Relaxed structures: Ama2 Sr2SnS4(100) on P42/mnm GeO2(100)

2 cells of Sr2SnS4(100) on 6 of GeO2(100), with [001] along [01-2]; the film is strained by +4.5% and −3.3% in the plane and −0.2% along its normal. The learned potential PET-MAD placed the film on the substrate, for up to three pairs of terminations. DFT then relaxed up to 6 Å on each side of the interface, with the rest of the substrate held and the rest of the film rigid, and the same atoms of each slab alone.

The strained slab of Ama2 Sr2SnS4(100) alone (32 S, 8 Sn and 16 Sr atoms), relaxed in r2SCAN+rVV10:
56
Lattice="5.7505 4.3996 0 -5.7505 8.7991 0 0 0 33.6" pbc="T T F"
Sr -0.002 12.272 7.265
S 2.943 4.177 7.531
S -3.305 6.312 7.495
S -0.611 4.225 9.145
Sn 1.552 3.23 9.239
S 1.008 7.283 9.324
S -4.656 9.61 9.3
Sn 1.462 9.616 9.383
S -0.754 10.636 9.402
Sr -1.964 8.029 9.552
Sr 3.72 6.178 9.694
S 2.525 3.931 11.34
S -3.253 6.085 11.382
Sr -0.038 5.547 11.779
Sr -0.04 12.223 11.805
S -0.622 2.073 12.403
S -0.638 8.623 12.395
Sr 1.511 2.641 14.349
S -1.477 5.408 14.345
Sn 3.981 5.633 14.344
S 1.665 6.101 14.345
Sn -1.77 7.833 14.344
S -4.086 8.301 14.345
Sr 1.511 9.241 14.349
S -1.477 12.007 14.345
S -0.647 2.037 16.305
S -0.647 8.637 16.305
Sr -0.016 5.6 16.871
Sr -0.016 12.199 16.871
S 2.533 3.9 17.394
S -3.218 6.1 17.394
Sn 1.457 2.986 19.332
S -0.694 4.103 19.332
Sr 3.755 5.933 19.328
S 1.028 7.204 19.33
Sr -1.996 8.132 19.328
S -4.722 9.404 19.33
Sn 1.457 9.585 19.332
S -0.694 10.702 19.332
S 2.535 3.902 21.266
S -3.215 6.102 21.266
Sr -0.005 5.559 21.77
Sr -0.16 12.108 21.915
S -0.48 1.864 22.099
S -1.091 9 22.495
Sr 2.05 1.959 23.589
S 1.958 6.653 23.834
S -1.523 5.318 24.232
Sn 4.231 5.963 24.241
Sr 1.329 9.45 24.237
Sn -1.82 7.702 24.453
S -4.181 7.997 24.534
S 4 3.655 24.761
S 0.019 2.527 25.787
Sr 0.653 5.368 26.02
S -0.421 8.207 26.308
